Relaxed structures: P63/mmc BN(0001) on P4/nmm ThOTe(001)

10 cells of BN(0001) on 3 of ThOTe(001), with [1-100] along [100]; the film is strained by −0.9% and −4.7% in the plane and −1.6% along its normal. The learned potential PET-MAD placed the film on the substrate, for up to three pairs of terminations. DFT then relaxed up to 6 Å on each side of the interface, with the rest of the substrate held and the rest of the film rigid, and the same atoms of each slab alone.

The interface (60 B, 60 N, 18 O, 18 Te and 18 Th atoms), relaxed in r2SCAN+rVV10:
174
Lattice="4.1307 0 0 0 12.3922 0 0 0 53.76" pbc="T T F"
Te 2.063 0 6.632
Te 2.063 4.131 6.632
Te 2.063 8.262 6.632
Th 4.127 2.065 8.183
Th 4.127 6.196 8.183
Th 4.127 10.326 8.183
O 0 -0.001 9.424
O 2.065 2.066 9.425
O 0 4.13 9.424
O 2.065 6.196 9.425
O 0 8.261 9.424
O 2.065 10.327 9.425
Th 2.063 0.001 10.693
Th 2.063 4.132 10.693
Th 2.063 8.262 10.693
Te 0 2.065 12.161
Te 0 6.196 12.161
Te 0 10.327 12.161
Te 2.065 0 14.289
Te 2.065 4.131 14.289
Te 2.065 8.261 14.289
Th 0 2.065 15.777
Th 0 6.196 15.777
Th 0 10.327 15.777
O 0 0 17.058
O 2.065 2.065 17.058
O 0 4.131 17.058
O 2.065 6.196 17.058
O 0 8.261 17.058
O 2.065 10.327 17.058
Th 2.065 0 18.338
Th 2.065 4.131 18.338
Th 2.065 8.261 18.338
Te 0 2.065 19.827
Te 0 6.196 19.827
Te 0 10.327 19.827
Te 2.065 0 21.955
Te 2.065 4.131 21.955
Te 2.065 8.261 21.955
Th 4.129 2.066 23.435
Th 4.129 6.196 23.435
Th 4.129 10.327 23.434
O 4.128 0 24.706
O 2.063 2.066 24.705
O 4.128 4.131 24.707
O 2.063 6.196 24.705
O 4.128 8.261 24.706
O 2.063 10.327 24.704
Th 2.062 0 25.969
Th 2.062 4.131 25.971
Th 2.062 8.262 25.97
Te 4.126 2.064 27.543
Te 4.126 6.198 27.544
Te 4.125 10.327 27.542
B 0.942 0.345 31.021
N 3.681 0.345 31.034
N 1.614 1.585 31.023
B 3.005 1.584 31.046
B 0.938 2.824 31.04
N 1.613 4.064 31.004
B 0.939 5.304 31.041
N 1.616 6.541 31.03
B 0.942 7.781 31.028
N 3.681 7.781 31.046
N 1.617 9.02 31.011
B 0.941 10.258 31.045
N 1.616 11.498 31.009
B 3.007 11.498 31.049
N 3.678 2.823 31.09
B 3.005 4.062 31.061
N 3.679 5.3 31.086
B 3.008 6.541 31.051
B 3.009 9.021 31.054
N 3.682 10.26 31.108
N 0.989 0.345 34.287
B 3.728 0.344 34.291
B 1.662 1.585 34.291
N 3.053 1.583 34.293
N 0.986 2.823 34.292
B 3.725 2.823 34.293
B 1.659 4.063 34.296
N 3.05 4.061 34.297
N 0.984 5.302 34.295
B 3.723 5.301 34.295
B 1.659 6.54 34.295
N 3.05 6.541 34.297
N 0.985 7.779 34.292
B 3.724 7.78 34.294
B 1.659 9.018 34.294
N 3.051 9.02 34.295
N 0.986 10.258 34.292
B 3.725 10.258 34.292
B 1.661 11.497 34.291
N 3.052 11.498 34.293
B 0.866 0.344 37.536
N 3.605 0.343 37.535
N 1.539 1.583 37.535
B 2.931 1.583 37.536
B 0.866 2.822 37.536
N 3.605 2.822 37.535
N 1.539 4.061 37.535
B 2.931 4.061 37.536
B 0.866 5.301 37.536
N 3.605 5.3 37.535
N 1.539 6.539 37.535
B 2.931 6.54 37.536
B 0.866 7.779 37.536
N 3.605 7.779 37.535
N 1.539 9.018 37.535
B 2.931 9.018 37.536
B 0.866 10.257 37.536
N 3.605 10.257 37.535
N 1.539 11.496 37.535
B 2.931 11.497 37.536
N 0.866 0.344 40.72
B 3.605 0.345 40.72
B 1.54 1.584 40.72
N 2.931 1.584 40.72
N 0.866 2.823 40.72
B 3.605 2.823 40.72
B 1.54 4.062 40.72
N 2.931 4.062 40.72
N 0.866 5.301 40.72
B 3.605 5.302 40.72
B 1.54 6.541 40.72
N 2.931 6.541 40.72
N 0.866 7.78 40.72
B 3.605 7.78 40.72
B 1.54 9.019 40.72
N 2.931 9.019 40.72
N 0.866 10.258 40.72
B 3.605 10.258 40.72
B 1.54 11.498 40.72
N 2.931 11.498 40.72
B 0.839 0.322 43.985
N 3.578 0.322 43.985
N 1.512 1.561 43.985
B 2.904 1.561 43.985
B 0.839 2.8 43.985
N 3.578 2.8 43.985
N 1.512 4.04 43.985
B 2.904 4.04 43.985
B 0.839 5.279 43.985
N 3.578 5.279 43.985
N 1.512 6.518 43.985
B 2.904 6.518 43.985
B 0.839 7.757 43.985
N 3.578 7.757 43.985
N 1.512 8.996 43.985
B 2.904 8.996 43.985
B 0.839 10.236 43.985
N 3.578 10.236 43.985
N 1.512 11.475 43.985
B 2.904 11.475 43.985
N 0.899 0.345 47.271
B 3.639 0.346 47.275
B 1.573 1.585 47.275
N 2.965 1.585 47.271
N 0.899 2.824 47.271
B 3.639 2.824 47.275
B 1.573 4.063 47.275
N 2.965 4.063 47.271
N 0.899 5.302 47.271
B 3.639 5.303 47.275
B 1.573 6.542 47.275
N 2.965 6.542 47.271
N 0.899 7.781 47.271
B 3.639 7.781 47.275
B 1.573 9.02 47.275
N 2.965 9.02 47.271
N 0.899 10.259 47.271
B 3.639 10.259 47.275
B 1.573 11.499 47.275
N 2.965 11.498 47.271

The strained slab of P63/mmc BN(0001) alone (60 B and 60 N atoms), relaxed in r2SCAN+rVV10:
120
Lattice="4.1307 0 0 0 12.3922 0 0 0 30.24" pbc="T T F"
B 0.805 10.208 6.843
N 3.543 10.208 6.821
N 1.477 11.454 6.832
N 3.543 0.302 6.944
N 1.478 8.965 6.916
B 2.871 8.967 6.931
B 2.87 11.453 6.853
B 0.805 0.301 6.958
N 1.478 1.536 7.114
B 2.871 1.535 7.115
B 0.806 7.732 7.082
N 3.544 7.731 7.078
N 1.478 6.498 7.245
B 2.871 6.497 7.238
B 0.806 2.771 7.265
N 3.544 2.77 7.275
B 0.806 5.256 7.34
N 1.479 4.012 7.366
B 2.871 4.013 7.351
N 3.544 5.258 7.354
N 0.862 0.327 10.349
B 1.535 9 10.327
N 2.927 9 10.32
N 0.862 10.239 10.26
B 3.601 10.24 10.274
B 1.535 11.48 10.284
N 2.927 11.48 10.272
B 3.6 0.327 10.352
B 1.535 1.564 10.445
N 2.927 1.564 10.449
N 0.862 7.763 10.418
B 3.601 7.763 10.415
N 0.862 2.802 10.53
B 3.6 2.803 10.523
B 1.535 6.524 10.5
N 2.927 6.525 10.507
B 1.535 4.043 10.561
N 2.927 4.043 10.569
N 0.862 5.285 10.56
B 3.601 5.285 10.553
B 0.847 0.332 13.715
N 3.587 0.331 13.714
N 1.521 1.57 13.714
B 2.913 1.571 13.715
B 0.847 2.81 13.715
N 3.587 2.81 13.714
N 1.521 4.049 13.714
B 2.913 4.049 13.715
B 0.847 5.288 13.715
N 3.587 5.288 13.714
N 1.521 6.527 13.714
B 2.913 6.528 13.715
B 0.847 7.767 13.715
N 3.587 7.766 13.714
N 1.521 9.006 13.714
B 2.913 9.006 13.715
B 0.847 10.245 13.715
N 3.587 10.245 13.714
N 1.521 11.484 13.714
B 2.913 11.485 13.715
N 0.848 0.332 16.899
B 3.587 0.332 16.898
B 1.522 1.572 16.898
N 2.913 1.572 16.899
N 0.848 2.811 16.899
B 3.587 2.811 16.898
N 2.913 4.05 16.899
B 1.522 4.05 16.898
N 0.848 5.289 16.899
B 3.587 5.289 16.898
B 1.522 6.529 16.898
N 2.913 6.528 16.899
N 0.848 7.768 16.899
B 3.587 7.768 16.898
B 1.522 9.007 16.898
N 2.913 9.007 16.899
N 0.848 10.246 16.899
B 3.587 10.246 16.898
B 1.522 11.485 16.898
N 2.913 11.485 16.899
B 0.821 0.31 20.164
N 3.56 0.31 20.164
N 1.494 1.549 20.164
B 2.886 1.549 20.164
B 0.821 2.788 20.164
N 3.56 2.788 20.164
N 1.494 4.027 20.164
B 2.886 4.027 20.164
B 0.821 5.267 20.164
N 3.56 5.266 20.164
N 1.494 6.506 20.164
B 2.886 6.506 20.164
B 0.821 7.745 20.164
N 3.56 7.745 20.164
N 1.494 8.984 20.164
B 2.886 8.984 20.164
B 0.821 10.224 20.164
N 3.56 10.223 20.164
N 1.494 11.463 20.164
B 2.886 11.463 20.164
N 0.881 0.333 23.45
B 3.62 0.333 23.454
B 1.555 1.573 23.454
N 2.946 1.573 23.45
N 0.881 2.812 23.45
B 3.62 2.812 23.454
B 1.555 4.051 23.454
N 2.946 4.051 23.45
N 0.881 5.29 23.45
B 3.62 5.29 23.454
B 1.555 6.529 23.454
N 2.946 6.529 23.45
N 0.881 7.769 23.45
B 3.62 7.769 23.454
B 1.555 9.008 23.454
N 2.946 9.008 23.45
N 0.881 10.247 23.45
B 3.62 10.247 23.454
B 1.555 11.486 23.454
N 2.946 11.486 23.45
